Relaxed point defects in SrSbSe2F (P4/nmm)

Each is one defect in a periodic cell, named by the atoms that it adds and removes. Nearby atoms may have rearranged, and its site needn't be the most stable one. Unless it was free, the lattice is the bulk crystal's, which may come from another functional.

One interstitial N atom (F16NSb16Se32Sr16, charge +5), loosely relaxed in r2SCAN+rVV10:
81
Lattice="8.1648 8.1648 0 -8.1648 8.1648 0 0 0 14.3184" pbc="T T T"
F -5.074 5.126 0.009
F 3.093 5.075 0.007
Sr -2.953 9.183 1.138
Sr 0.991 1.018 1.172
Sr -3.001 5.059 1.324
Sr 1.016 5.135 1.329
Sr 1.015 13.232 1.332
Sr -3.002 13.308 1.325
Sr 1.057 9.184 1.375
Sr 5.121 9.185 1.378
Se -0.918 3.048 2.673
Se 3.078 7.07 2.695
Se -1.093 7.157 2.727
N -5.046 9.189 2.725
Se -1.094 11.21 2.726
Se 3.08 11.299 2.691
Se -0.921 15.325 2.672
Se -4.973 7.541 3.375
Se -4.974 10.836 3.377
Sb -0.962 3.054 5.191
Sb -0.906 7.135 5.24
Sb 3.102 7.152 5.215
Sb -0.907 11.244 5.24
Sb 3.103 11.224 5.211
Sb -0.961 15.319 5.189
Se 0.792 1.023 5.518
Se 4.76 4.986 5.492
Se 0.8 5.057 5.527
Se -3.405 5.227 5.491
Se 0.803 9.191 5.539
Se 4.856 9.188 5.531
Se 0.801 13.32 5.509
Se -3.387 9.186 5.918
Sb 3.054 3.076 6.14
Sb -5.112 7.132 6.139
Se -1.138 2.996 8.634
Se 2.912 7.125 8.633
Se 7.022 7.212 8.63
Se 2.909 11.25 8.633
Se -1.151 7.1 8.656
Se -1.156 11.27 8.652
Se 2.937 3.076 8.939
Se -5.231 7.128 8.936
Sb -2.904 5.019 9.031
Sb 1.109 5.204 9.038
Sb 1.18 9.187 9.03
Sb 5.213 9.189 9.036
Sb 1.107 13.165 9.038
Sb -2.909 13.352 9.03
Sb 0.997 1.019 9.059
Sb -2.774 9.186 9.05
Se -3.033 5.088 11.528
Se 1.07 5.106 11.534
Se -7.117 9.181 11.54
Se -3.036 9.18 11.539
Se 1.07 9.188 11.517
Se 5.141 9.182 11.537
Se -3.029 13.281 11.528
Se 1.07 13.261 11.534
Sr -1.011 3.07 12.82
Sr -5.066 7.108 12.831
Sr -0.963 7.126 12.805
Sr -0.965 11.24 12.806
Sr -5.066 11.256 12.83
Sr -1.011 15.296 12.822
Sr 3.094 7.156 12.883
Sr 3.093 11.212 12.884
F -0.989 5.101 14.245
F -5.067 9.182 14.183
F -0.921 9.182 14.192
F 7.128 9.184 14.208
F -0.99 13.263 14.247
F -3.024 3.054 14.269
F 1.067 3.092 14.259
F -7.098 7.107 14.26
F -3.029 7.099 14.26
F 1.042 7.143 14.275
F 5.141 7.148 14.271
F 3.089 9.183 14.296
F 1.04 11.224 14.276
F -3.031 11.265 14.259

One interstitial N atom (F16NSb16Se32Sr16, atomic moments summing to 0.7 μB), relaxed in r2SCAN+rVV10:
81
Lattice="8.1648 8.1648 0 -8.1648 8.1648 0 0 0 14.3184" pbc="T T T"
F -1.087 5.105 0.004
F 2.992 5.121 0.009
F -3.12 7.139 0.017
F 0.96 7.153 0.002
F -1.089 9.188 0.031
F -3.121 11.238 0.018
F 0.96 11.223 0.002
F -1.089 13.271 0.006
F 2.992 13.255 0.007
Sr 0.943 1.021 1.406
Sr -3.123 5.095 1.43
Sr 0.946 5.119 1.431
Sr 5.041 5.112 1.434
Sr -3.149 9.187 1.439
Sr 0.957 9.187 1.431
Sr 5.045 9.186 1.41
Sr 0.945 13.255 1.431
Se 2.975 3.074 2.643
Se -5.188 7.129 2.639
Se -1.087 3.058 2.703
Se 7.076 7.145 2.708
Se -1.099 7.163 2.75
Se 3.001 7.154 2.704
Se -1.099 11.208 2.75
Se 2.999 11.218 2.705
N -3.973 9.185 5.005
Sb -5.117 7.349 5.147
Sb -1.122 3.055 5.232
Sb 2.962 7.139 5.228
Sb 7.04 7.144 5.238
Sb -5.12 11.011 5.15
Sb 2.955 11.239 5.23
Sb -0.906 6.972 5.269
Sb -0.911 11.394 5.272
Se 1.169 5.167 5.532
Se -7.077 9.171 5.52
Se 1.163 13.209 5.531
Se -2.845 5.128 5.578
Se 1.195 9.191 5.588
Se 5.309 9.193 5.583
Se -2.863 13.226 5.573
Se -2.559 9.181 6.12
Se -0.83 3.071 8.734
Se -0.811 7.146 8.716
Se 3.257 7.138 8.727
Se -4.888 7.18 8.719
Se -4.887 11.193 8.708
Se -0.811 11.221 8.719
Se 3.26 11.233 8.73
Se -0.83 15.298 8.737
Sb 0.887 1.022 9.077
Sb -3.186 5.109 9.065
Sb 0.899 5.099 9.069
Sb 4.978 5.095 9.064
Sb 0.918 9.186 9.078
Sb 4.98 9.187 9.073
Sb 0.898 13.269 9.069
Sb -3.201 9.186 9.2
Se 0.97 1.022 11.601
Se -3.12 5.118 11.594
Se 0.96 5.111 11.595
Se 5.039 5.085 11.594
Se 0.945 9.184 11.605
Se 5.039 9.184 11.6
Se 0.956 13.261 11.596
Se -3.135 9.19 11.707
Sr -1.083 3.067 12.894
Sr 2.991 3.079 12.933
Sr -5.174 7.131 12.931
Sr -1.079 7.142 12.929
Sr 3.002 7.146 12.904
Sr 7.08 7.14 12.894
Sr -1.08 11.232 12.93
Sr 3.002 11.227 12.902
F 0.943 3.079 14.315
F 5.042 7.144 14.31
F -5.184 9.188 14.308
F 2.997 9.188 14.316
F 7.076 9.187 14.301
F 5.041 11.231 14.309
F 0.941 15.297 14.314

One interstitial N atom (F16NSb16Se32Sr16, charge +2, atomic moments summing to 0.7 μB), loosely relaxed in r2SCAN+rVV10:
81
Lattice="8.1648 8.1648 0 -8.1648 8.1648 0 0 0 14.3184" pbc="T T T"
F -1.062 5.101 0.014
F 3.011 5.105 0.005
F 0.991 7.142 0.005
F -1.056 9.186 0.006
F 0.994 11.237 0.002
F -1.062 13.271 0.006
F 3.01 13.266 0.012
Sr 0.956 1.018 1.369
Sr -3.107 5.106 1.405
Sr 0.981 5.103 1.418
Sr 5.058 5.095 1.401
Sr -3.119 9.188 1.37
Sr 1.001 9.193 1.391
Sr 5.064 9.188 1.357
Sr 0.973 13.266 1.423
Se -1.074 3.061 2.717
Se 3.046 7.149 2.71
Se 7.08 7.146 2.715
Se -5.145 7.178 2.712
Se -1.058 7.18 2.729
Se -5.147 11.174 2.694
Se -1.074 11.185 2.718
Se 3.052 11.226 2.726
Sb -1.064 3.015 5.221
Sb -0.86 7.022 5.223
Sb 3.049 7.143 5.216
Sb -5.106 7.278 5.216
Sb -5.104 11.015 5.198
Sb 3.136 11.151 5.233
Sb -0.891 11.334 5.225
Sb -1.033 15.268 5.219
N -4.029 9.151 5.406
Se 1.128 5.271 5.52
Se 0.836 13.371 5.51
Se 0.754 0.949 5.585
Se -2.974 5.48 5.613
Se 1.307 9.186 5.614
Se 5.108 9.455 5.624
Se -3.108 12.74 5.627
Se -2.522 9.118 6.336
Se -0.825 7.172 8.63
Se -0.828 11.209 8.649
Se -0.847 3.102 8.724
Se 3.253 7.147 8.714
Se -4.924 7.189 8.688
Se -4.93 11.192 8.685
Se 3.254 11.224 8.733
Se -0.859 15.272 8.731
Sb 0.845 1.031 9.076
Sb -3.185 5.094 9.064
Sb 0.875 5.123 9.071
Sb 4.966 5.105 9.06
Sb 0.932 9.195 9.064
Sb 4.97 9.195 9.087
Sb 0.866 13.247 9.066
Sb -3.299 9.192 9.202
Se 0.975 1.021 11.59
Se -3.108 5.131 11.579
Se 0.961 5.121 11.584
Se 5.054 5.076 11.577
Se 0.941 9.181 11.579
Se 5.046 9.186 11.603
Se 0.967 13.258 11.578
Se -3.108 9.183 11.68
Sr -1.07 3.071 12.88
Sr 2.996 3.08 12.903
Sr -5.168 7.124 12.906
Sr -1.05 7.132 12.927
Sr 3.02 7.14 12.888
Sr 7.097 7.136 12.88
Sr -1.049 11.241 12.92
Sr 3.02 11.235 12.882
F 0.964 3.076 14.313
F -3.105 7.139 14.316
F 5.062 7.131 14.302
F -5.163 9.183 14.291
F 3.019 9.189 14.292
F 7.094 9.187 14.288
F -3.107 11.23 14.303
F 5.061 11.246 14.299
F 0.967 15.294 14.314

One interstitial N atom (F16NSb16Se32Sr16, charge +4, atomic moments summing to 0.7 μB), loosely relaxed in r2SCAN+rVV10:
81
Lattice="8.1648 8.1648 0 -8.1648 8.1648 0 0 0 14.3184" pbc="T T T"
Sr 0.984 1.02 1.144
Sr -2.956 9.184 1.104
Sr -3.002 5.065 1.303
Sr 1.016 5.131 1.315
Sr 5.119 9.185 1.349
Sr 1.015 13.237 1.317
Sr -3.001 13.301 1.306
Sr 1.061 9.184 1.358
Se -0.928 3.044 2.641
N -5.047 9.172 2.646
Se -0.928 15.328 2.641
Se 3.081 7.067 2.664
Se -1.089 7.156 2.658
Se -1.085 11.207 2.662
Se 3.087 11.309 2.67
Se -5.033 7.518 3.31
Se -5.032 10.829 3.305
Sb -0.957 3.043 5.155
Sb -0.928 7.13 5.179
Sb 3.106 7.159 5.186
Sb -0.925 11.243 5.182
Sb 3.101 11.208 5.191
Sb -0.959 15.321 5.158
Se 0.774 1.022 5.494
Se 4.767 5.008 5.501
Se 0.798 5.084 5.466
Se -3.394 5.195 5.511
Se 0.794 9.182 5.503
Se 4.85 9.184 5.494
Se 0.795 13.289 5.466
Se -3.377 9.188 5.892
Sb -5.098 7.142 6.09
Sb -5.092 11.23 6.085
Se -1.139 3.009 8.622
Se 2.909 7.143 8.622
Se 7.023 7.2 8.616
Se 2.907 11.234 8.623
Se -1.158 7.097 8.662
Se -1.163 11.273 8.658
Se 2.941 3.077 8.917
Se -5.225 7.127 8.919
Sb -2.899 5.037 9.016
Sb 1.13 5.207 9.025
Sb 1.185 9.186 8.999
Sb 5.205 9.189 9.003
Sb 1.128 13.166 9.025
Sb -2.899 13.34 9.011
Sb -7.12 9.186 9.054
Sb -2.818 9.184 9.083
Se -3.019 5.094 11.52
Se 1.069 5.117 11.52
Se -7.109 9.182 11.53
Se 1.079 9.186 11.507
Se 5.147 9.186 11.51
Se -3.016 13.278 11.516
Se 1.066 13.257 11.521
Se -3.012 9.183 11.58
Sr -1.002 3.07 12.801
Sr -5.071 7.113 12.796
Sr -0.954 7.126 12.795
Sr -0.954 11.242 12.796
Sr -5.071 11.257 12.795
Sr -1.002 15.3 12.803
Sr 3.097 7.152 12.852
Sr 3.095 11.217 12.851
F -3.026 3.057 14.242
F 1.07 3.095 14.24
F -0.985 5.098 14.229
F -7.094 7.108 14.242
F -3.036 7.096 14.234
F 5.14 7.144 14.243
F -5.076 9.185 14.15
F -0.907 9.183 14.181
F 7.123 9.185 14.187
F -3.036 11.27 14.235
F -0.986 13.267 14.231
F -5.074 5.13 14.302
F 3.093 5.071 14.302
F 1.054 7.139 14.255
F 3.09 9.184 14.267
F 1.053 11.227 14.257

One interstitial Be atom (BeF16Sb16Se32Sr16), relaxed in r2SCAN+rVV10:
81
Lattice="8.1648 8.1648 0 -8.1648 8.1648 0 0 0 14.3184" pbc="T T T"
F -5.076 5.134 0.03
F 3.093 5.064 0.032
F -5.068 9.182 0.017
Sr -2.97 9.181 1.329
Sr -3.021 5.104 1.438
Sr 1.038 5.072 1.434
Sr -7.144 9.183 1.384
Sr 1.054 9.183 1.419
Sr 5.121 9.184 1.415
Sr -3.02 13.263 1.438
Sr 1.036 13.293 1.431
Se -0.989 3.014 2.699
Se -0.994 7.143 2.657
Se 3.073 7.109 2.695
Se 7.179 7.19 2.697
Se -0.997 11.222 2.66
Se 3.074 11.26 2.694
Se -5.02 7.242 2.923
Se -5.013 11.124 2.927
Be -4.898 9.182 3.996
Sb -0.979 2.875 5.24
Sb 3.076 7.119 5.24
Sb -1.12 7.206 5.186
Sb 7.189 7.339 5.238
Sb -1.133 11.165 5.187
Sb 3.078 11.257 5.239
Se -3.013 9.172 5.416
Se -2.988 4.701 5.545
Se 5.176 5.517 5.547
Sb 2.975 3.495 5.606
Se 0.76 4.872 5.59
Sb -5.207 6.716 5.604
Se -6.513 9.184 5.556
Se 0.656 9.196 5.556
Se 4.694 9.188 5.588
Se 0.746 13.491 5.596
Se -1.224 3.045 8.734
Se -5.334 7.107 8.749
Se -1.261 7.148 8.694
Se 2.84 7.145 8.719
Se 6.941 7.168 8.736
Se -1.263 11.231 8.693
Se 2.839 11.231 8.72
Se 2.831 3.107 8.75
Sb -2.946 5.074 9.04
Sb -7.04 9.189 9.024
Sb -2.946 13.303 9.04
Sb 1.085 5.142 9.081
Sb -2.951 9.189 9.054
Sb 1.109 9.19 9.053
Sb 5.182 9.192 9.082
Sb 1.082 13.233 9.083
Se -3.039 5.107 11.574
Se 1.049 5.097 11.605
Se -7.114 9.185 11.557
Se -3.038 9.183 11.578
Se 1.046 9.184 11.587
Se 5.114 9.186 11.606
Se -3.038 13.262 11.573
Se 1.05 13.271 11.607
Sr -1.008 3.063 12.888
Sr -5.078 7.142 12.891
Sr -0.985 7.127 12.884
Sr 3.085 7.129 12.92
Sr -5.077 11.225 12.89
Sr -0.987 11.238 12.883
Sr 3.083 11.237 12.919
Sr -1.008 15.305 12.887
F -1.001 1.019 14.274
F -3.038 3.072 14.312
F 1.052 3.051 14.305
F -0.99 5.091 14.314
F -7.115 7.149 14.304
F -3.037 7.131 14.292
F 1.046 7.116 14.314
F 5.128 7.13 14.312
F -0.963 9.181 14.261
F 3.084 9.183 14.307
F -3.037 11.232 14.292
F 1.042 11.246 14.313
F -0.993 13.274 14.313

One interstitial Be atom (BeF16Sb16Se32Sr16, charge +1, atomic moments summing to 0.5 μB), relaxed in r2SCAN+rVV10:
81
Lattice="8.1648 8.1648 0 -8.1648 8.1648 0 0 0 14.3184" pbc="T T T"
F -3.025 3.075 -0.001
F -5.072 5.131 0.031
F 3.09 5.069 0.036
F 1.053 7.126 0
F 5.138 7.13 0
F -5.079 9.181 0.013
Sr 0.999 1.019 1.327
Sr -2.993 9.179 1.338
Sr -3.021 5.114 1.413
Sr 1.04 5.088 1.42
Sr 1.056 9.185 1.405
Sr 5.122 9.187 1.406
Sr -3.028 13.253 1.41
Sr 1.037 13.278 1.411
Se -0.981 3.055 2.692
Se 3.088 7.122 2.691
Se -1.001 7.156 2.69
Se -1.012 11.218 2.683
Se 3.09 11.258 2.693
Se -0.989 15.312 2.685
Se -5.093 7.229 2.904
Se -5.075 11.105 2.926
Be -5.136 9.163 3.931
Sb -0.798 3.03 5.208
Sb -1.018 7.187 5.215
Sb 3.1 7.256 5.218
Sb -1.047 11.216 5.208
Sb 3.152 11.165 5.221
Sb -0.814 15.352 5.197
Se -7.036 9.164 5.406
Se 4.887 9.193 5.537
Sb 3.157 3.375 5.639
Se -3.14 4.89 5.589
Se 0.827 5.104 5.554
Se 4.923 5.353 5.621
Sb -4.988 6.82 5.619
Se -3.508 9.09 5.575
Se 0.677 9.22 5.585
Se 0.746 13.226 5.558
Se -1.202 3.039 8.724
Se 2.869 3.101 8.741
Se -5.293 7.111 8.729
Se -1.232 7.14 8.712
Se 2.851 7.161 8.714
Se 6.958 7.173 8.727
Se -1.237 11.245 8.713
Se 2.855 11.225 8.715
Sb -7.032 9.186 9.033
Sb -2.929 5.076 9.082
Sb 1.11 5.152 9.074
Sb -2.937 9.19 9.093
Sb 1.129 9.192 9.082
Sb 5.212 9.189 9.079
Sb 1.108 13.224 9.074
Sb -2.938 13.303 9.087
Se -3.029 5.11 11.602
Se 1.063 5.103 11.596
Se -7.099 9.185 11.553
Se -3.029 9.185 11.608
Se 1.061 9.187 11.604
Se 5.129 9.186 11.6
Se -3.033 13.263 11.608
Se 1.061 13.268 11.595
Sr -1 3.07 12.872
Sr -5.073 7.139 12.887
Sr -0.975 7.134 12.886
Sr 3.093 7.135 12.915
Sr -5.074 11.227 12.888
Sr -0.979 11.233 12.886
Sr 3.095 11.235 12.912
Sr -1.003 15.301 12.87
F -1.011 1.019 14.274
F 1.049 3.062 14.292
F -0.987 5.099 14.315
F -7.118 7.14 14.289
F -3.034 7.135 14.301
F -0.969 9.183 14.285
F 3.093 9.186 14.31
F -3.038 11.226 14.304
F 1.051 11.24 14.316
F -0.994 13.269 14.312

One interstitial P atom (F16PSb16Se32Sr16, charge +1, atomic moments summing to 1.2 μB), relaxed in r2SCAN+rVV10:
81
Lattice="8.1648 8.1648 0 -8.1648 8.1648 0 0 0 14.3184" pbc="T T T"
Sr -3.064 5.089 1.406
Sr 1.016 5.117 1.392
Sr -7.136 9.183 1.408
Sr -3.057 9.175 1.413
Sr 1.02 9.185 1.41
Sr 5.11 9.191 1.413
Sr -3.041 13.282 1.384
Sr 1.029 13.254 1.399
Se -5.086 11.237 2.614
Se -0.995 3.056 2.7
Se -5.101 7.129 2.676
Se -1.011 7.13 2.681
Se 3.078 7.13 2.703
Se -1.02 11.227 2.685
Se 3.069 11.215 2.688
Se -1.006 15.3 2.678
Sb -4.983 11.215 5.126
Sb -0.892 3.039 5.22
Sb -4.983 7.092 5.194
Sb -0.896 7.121 5.197
Sb 3.177 7.137 5.223
Sb -0.908 11.204 5.206
Sb 3.181 11.202 5.207
Sb -0.912 15.272 5.195
Se 0.816 0.966 5.548
Se -3.253 5.062 5.533
Se -3.247 9.135 5.472
Se 0.817 9.161 5.535
Se 4.906 9.168 5.543
Se 0.818 13.242 5.549
Se 0.843 5.066 5.555
Se 4.88 5.067 5.597
P -5.095 10.244 8.057
Se -0.677 3.066 8.695
Se -5.091 6.802 8.689
Se -0.901 7.108 8.692
Se 3.322 7.193 8.747
Se -1.124 10.954 8.682
Se 3.235 11.106 8.712
Se -0.861 15.13 8.679
Sb 0.895 0.943 9.031
Sb -3.215 4.955 9.038
Sb -3.057 8.924 9.03
Sb 0.814 9.14 9.037
Sb 0.948 5.156 9.123
Sb 5.144 5.255 9.109
Sb 5.053 9.194 9.062
Sb 0.926 13.188 9.06
Se 3.101 3.516 9.717
Se -7.096 9.211 11.544
Se -3.103 9.187 11.536
Se -3.073 5.081 11.554
Se 5.186 5.194 11.641
Se 0.989 9.177 11.554
Se 5.132 9.195 11.579
Se 1.015 13.256 11.568
Se 0.969 5.187 11.651
Sr -1.018 3.073 12.894
Sr -5.096 7.13 12.891
Sr -1.045 7.164 12.908
Sr 3.072 7.175 12.901
Sr -1.011 11.222 12.89
Sr 3.066 11.217 12.887
Sr -0.983 15.337 12.915
Sr 3.073 3.083 12.95
F -1.004 1.037 14.303
F -3.054 3.056 14.295
F 1.022 3.063 14.296
F -1.035 5.107 14.301
F 3.069 5.133 14.302
F -7.119 7.146 14.299
F -3.069 7.138 14.299
F 1.021 7.161 14.299
F 5.124 7.168 14.304
F -5.097 9.179 14.289
F -1.033 9.191 14.303
F 3.061 9.192 14.305
F -3.041 11.222 14.289
F 1.028 11.216 14.286
F -1 13.27 14.295
F 3.062 13.254 14.29

One interstitial P atom (F16PSb16Se32Sr16, charge +3), relaxed in r2SCAN+rVV10:
81
Lattice="8.1648 8.1648 0 -8.1648 8.1648 0 0 0 14.3184" pbc="T T T"
F -5.135 5.142 0.016
F 3.03 5.067 0.014
Sr 0.807 1.02 0.915
Sr -3.064 5.095 1.346
Sr 5.101 5.114 1.348
Sr -3.071 9.186 1.347
Sr 0.973 5.101 1.353
Sr 0.989 9.186 1.376
Sr 5.022 9.186 1.352
Sr 0.972 13.27 1.355
Se -1.006 3.027 2.649
Se 7.159 7.18 2.649
Se -1.058 7.136 2.681
Se 3.04 7.078 2.686
Se -1.056 11.23 2.681
Se 3.044 11.295 2.687
Se -5.122 7.335 3.03
Se -5.116 11.037 3.032
P -6.323 9.188 3.536
Sb -1.03 3.04 5.157
Sb -1.028 7.197 5.196
Sb 3.064 7.184 5.205
Sb 7.13 7.168 5.157
Sb -1.028 11.171 5.197
Sb 3.066 11.185 5.207
Se -2.749 5.124 5.577
Se -2.765 9.183 5.559
Se 1.312 9.185 5.556
Se 5.448 9.189 5.553
Se -2.75 13.247 5.575
Se 1.363 5.167 5.679
Se 1.365 13.2 5.684
Sb 3.217 3.318 5.842
Sb -4.947 6.886 5.834
Se -6.638 9.186 5.845
Se -0.82 3.063 8.698
Se -4.906 7.091 8.7
Se 3.248 7.139 8.667
Se -0.859 7.184 8.675
Se -0.851 11.178 8.671
Se 3.25 11.223 8.667
Se -4.911 11.278 8.706
Se -0.818 15.293 8.693
Sb -3.134 5.014 9.047
Sb 5.031 5.186 9.049
Sb -3.078 9.182 9.011
Sb 4.962 9.182 9.026
Sb 0.843 1.013 9.128
Sb 0.883 5.153 9.061
Sb 0.911 9.182 9.064
Sb 0.889 13.207 9.061
Se -3.137 9.185 11.519
Se 5.021 9.185 11.532
Se 0.97 1.018 11.622
Se -3.138 5.132 11.554
Se 0.979 5.108 11.565
Se 5.025 5.075 11.555
Se 0.966 9.187 11.573
Se 0.978 13.259 11.566
Sr -1.131 3.113 12.754
Sr 3.032 3.083 12.846
Sr -5.132 7.124 12.846
Sr 7.033 7.094 12.755
Sr 3.005 7.142 12.876
Sr -1.061 7.155 12.859
Sr -1.062 11.218 12.861
Sr 3.006 11.232 12.875
F 6.923 9.186 14.108
F 0.942 3.139 14.181
F 0.942 15.232 14.181
F -1.071 5.11 14.263
F -3.118 7.148 14.298
F 0.974 7.138 14.289
F 5.051 7.123 14.271
F -5.136 9.187 14.273
F -1.059 9.187 14.277
F 3.007 9.188 14.281
F -3.119 11.225 14.299
F 0.974 11.236 14.289
F 5.053 11.252 14.27
F -1.072 13.266 14.265

One interstitial P atom (F16PSb16Se32Sr16, charge +2, atomic moments summing to 0.5 μB), relaxed in r2SCAN+rVV10:
81
Lattice="8.1648 8.1648 0 -8.1648 8.1648 0 0 0 14.3184" pbc="T T T"
F -5.091 5.132 0.012
F 3.073 5.07 0.015
Sr 0.854 1.022 0.954
Sr -3.023 5.082 1.354
Sr 1.01 5.097 1.366
Sr -3.033 9.185 1.369
Sr 1.028 9.185 1.398
Sr 5.067 9.185 1.358
Sr -3.023 13.287 1.358
Sr 1.012 13.27 1.362
Se -0.981 3.032 2.611
Se -0.98 15.336 2.605
Se -1.037 7.134 2.683
Se 3.066 7.083 2.685
Se -1.034 11.235 2.684
Se 3.074 11.288 2.687
Se -5.086 7.317 3.077
Se -5.084 11.048 3.072
P -6.285 9.181 3.59
Sb -0.998 3.031 5.137
Sb 7.163 7.165 5.129
Sb -1.099 7.188 5.209
Sb 3.053 7.205 5.214
Sb -1.105 11.189 5.21
Sb 3.065 11.165 5.216
Se -2.76 5.058 5.534
Se -2.83 9.195 5.549
Se 1.283 9.19 5.507
Se 5.466 9.18 5.493
Se -2.768 13.317 5.52
Se 1.312 5.218 5.631
Se 1.323 13.147 5.633
Sb 3.131 3.352 5.867
Sb -5.02 6.85 5.877
Se -6.562 9.187 5.899
Se -1.197 3.035 8.705
Se 2.805 3.112 8.736
Se -5.356 7.099 8.747
Se -1.252 7.135 8.681
Se 2.856 7.172 8.697
Se 6.967 7.169 8.697
Se -1.248 11.242 8.679
Se 2.86 11.196 8.704
Sb -2.942 5.07 9.028
Sb 1.069 5.214 9.047
Sb -2.944 9.19 9.037
Sb 1.123 9.186 9.044
Sb 5.2 9.185 9.001
Sb 1.072 13.159 9.048
Sb -2.943 13.302 9.025
Sb -7.127 9.188 9.102
Se -3.084 5.128 11.544
Se 5.072 9.18 11.513
Se -3.087 13.24 11.541
Se 1.025 5.107 11.558
Se -7.133 9.183 11.603
Se -3.073 9.187 11.557
Se 1.014 9.184 11.563
Se 1.026 13.261 11.563
Sr -1.087 3.106 12.749
Sr -5.079 7.122 12.849
Sr 7.078 7.097 12.753
Sr -5.08 11.247 12.849
Sr 3.046 7.14 12.869
Sr -1.02 7.153 12.868
Sr -1.022 11.216 12.867
Sr 3.046 11.225 12.866
F 6.989 9.185 14.105
F 0.99 3.132 14.175
F 0.994 15.24 14.178
F -3.076 3.077 14.254
F -1.025 5.103 14.257
F -3.079 7.143 14.313
F 1.015 7.137 14.293
F 5.09 7.128 14.257
F -5.092 9.185 14.29
F -1.014 9.185 14.288
F 3.051 9.184 14.278
F -3.08 11.227 14.314
F 1.015 11.231 14.291
F -1.024 13.266 14.257

One interstitial P atom (F32PSb32Se64Sr32, atomic moments summing to 0.6 μB), relaxed in r2SCAN+rVV10:
161
Lattice="-16.3297 0 0 0 -16.3297 0 -8.1648 -8.1648 14.3184" pbc="T T T"
F -9.155 -15.322 0.001
F -7.122 -13.277 0.003
F -9.157 -11.238 0.01
F -5.098 -11.247 0.009
F -7.131 -9.203 0.023
F -3.029 -9.212 0.006
F -5.097 -7.153 0.028
F -9.156 -7.144 -0.001
F -11.191 -5.102 0.001
F -7.119 -5.102 0.021
F -3.026 -5.102 0.005
F -9.154 -3.06 0.018
F -5.082 -3.052 0.008
F -7.115 -1.032 0.01
Sr -15.316 -15.315 1.342
Sr -11.224 -15.318 1.375
Sr -7.121 -15.319 1.425
Sr -3.045 -15.311 1.38
Sr -15.3 -11.217 1.359
Sr -11.196 -11.236 1.416
Sr -7.135 -11.245 1.448
Sr -3.041 -11.243 1.411
Sr -7.124 -7.155 1.44
Sr -3.022 -7.157 1.413
Sr -15.277 -7.147 1.407
Sr -11.203 -7.144 1.415
Sr -15.318 -3.081 1.368
Sr -11.21 -3.068 1.42
Sr -7.115 -3.061 1.44
Sr -3.028 -3.062 1.413
Se -13.356 -17.404 2.606
Se -13.325 -13.216 2.588
Se -17.334 -17.332 2.689
Se -5.06 -17.346 2.711
Se -17.33 -13.271 2.684
Se -5.076 -13.275 2.722
Se -17.304 -9.208 2.688
Se -13.238 -9.184 2.7
Se -9.163 -9.173 2.719
Se -5.069 -9.193 2.708
Se -17.322 -5.112 2.703
Se -13.25 -5.094 2.694
Se -9.148 -5.102 2.721
Se -5.05 -5.125 2.689
Se -9.165 -17.347 2.777
Se -9.179 -13.326 2.771
P -11.714 -15.397 4.56
Sb -13.291 -17.346 5.146
Sb -13.12 -13.318 5.105
Sb -17.249 -17.302 5.214
Sb -4.938 -17.267 5.242
Sb -17.269 -13.225 5.206
Sb -4.981 -13.195 5.247
Sb -17.157 -9.233 5.208
Sb -13.178 -9.061 5.227
Sb -9.061 -9.085 5.247
Sb -5 -9.146 5.236
Sb -4.86 -5.186 5.203
Sb -17.3 -5.051 5.241
Sb -9.053 -5.088 5.246
Sb -13.164 -5.011 5.22
Sb -8.837 -17.542 5.285
Sb -8.929 -13.103 5.293
Se -11.367 -19.366 5.518
Se -15.534 -19.332 5.526
Se -11.11 -11.588 5.547
Se -15.462 -11.282 5.542
Se -15.242 -7.415 5.55
Se -19.402 -7.184 5.528
Se -6.99 -15.665 5.575
Se -15.479 -15.324 5.554
Se -3.243 -15.219 5.583
Se -3.194 -11.255 5.57
Se -7.18 -10.943 5.557
Se -11.437 -7.056 5.551
Se -7.261 -7.135 5.565
Se -19.329 -3.334 5.556
Se -7.076 -3.297 5.581
Se -10.348 -15.381 6.287
Se -17.1 -17.314 8.748
Se -13.167 -17.129 8.7
Se -12.961 -13.318 8.709
Se -17.274 -13.087 8.732
Se -17.068 -9.21 8.729
Se -13.211 -8.964 8.74
Se -5.02 -8.997 8.748
Se -21.143 -5.123 8.732
Se -13.027 -5.067 8.731
Se -17.275 -21.209 8.752
Se -9.108 -21.247 8.763
Se -8.884 -17.395 8.793
Se -5.029 -17.137 8.774
Se -21.185 -13.247 8.767
Se -9.113 -13.044 8.777
Se -8.941 -9.149 8.767
Sb -11.186 -11.358 9.042
Sb -19.335 -19.524 9.066
Sb -11.205 -19.489 9.053
Sb -15.385 -19.364 9.062
Sb -7.183 -19.433 9.088
Sb -15.279 -15.403 9.081
Sb -7.081 -15.449 9.068
Sb -19.463 -15.295 9.083
Sb -19.357 -11.327 9.081
Sb -15.368 -11.258 9.062
Sb -7.214 -11.2 9.068
Sb -15.269 -7.281 9.06
Sb -19.44 -7.168 9.065
Sb -7.109 -7.242 9.073
Sb -11.322 -7.124 9.055
Sb -11.284 -15.335 9.26
Se -19.345 -19.405 11.592
Se -15.291 -19.382 11.592
Se -11.216 -19.379 11.581
Se -7.102 -19.396 11.613
Se -19.354 -15.304 11.61
Se -15.263 -15.323 11.608
Se -7.117 -15.318 11.592
Se -11.214 -11.257 11.574
Se -19.342 -11.243 11.604
Se -15.285 -11.24 11.592
Se -7.122 -11.227 11.594
Se -19.354 -7.155 11.594
Se -15.277 -7.168 11.588
Se -7.105 -7.155 11.594
Se -11.228 -7.135 11.583
Se -11.243 -15.318 11.764
Sr -9.175 -9.191 12.846
Sr -21.392 -21.432 12.882
Sr -17.315 -21.44 12.894
Sr -13.253 -21.432 12.889
Sr -9.172 -21.43 12.851
Sr -17.318 -17.356 12.909
Sr -13.26 -17.369 12.947
Sr -9.151 -17.359 12.896
Sr -21.39 -17.343 12.884
Sr -21.398 -13.272 12.884
Sr -17.312 -13.269 12.915
Sr -13.251 -13.263 12.943
Sr -9.157 -13.268 12.892
Sr -21.402 -9.199 12.878
Sr -17.312 -9.198 12.9
Sr -13.245 -9.192 12.889
F -21.419 -23.482 14.276
F -13.258 -23.473 14.306
F -9.186 -23.473 14.263
F -23.462 -21.434 14.262
F -19.351 -21.437 14.304
F -11.206 -21.434 14.292
F -21.394 -19.381 14.289
F -9.179 -19.401 14.286
F -19.356 -17.355 14.314
F -23.434 -17.343 14.291
F -21.4 -15.304 14.307
F -9.147 -15.316 14.311
F -23.446 -13.285 14.288
F -21.409 -11.239 14.287
F -9.183 -11.222 14.281
F -23.471 -9.197 14.263
F -19.355 -9.204 14.309
F -11.202 -9.191 14.287
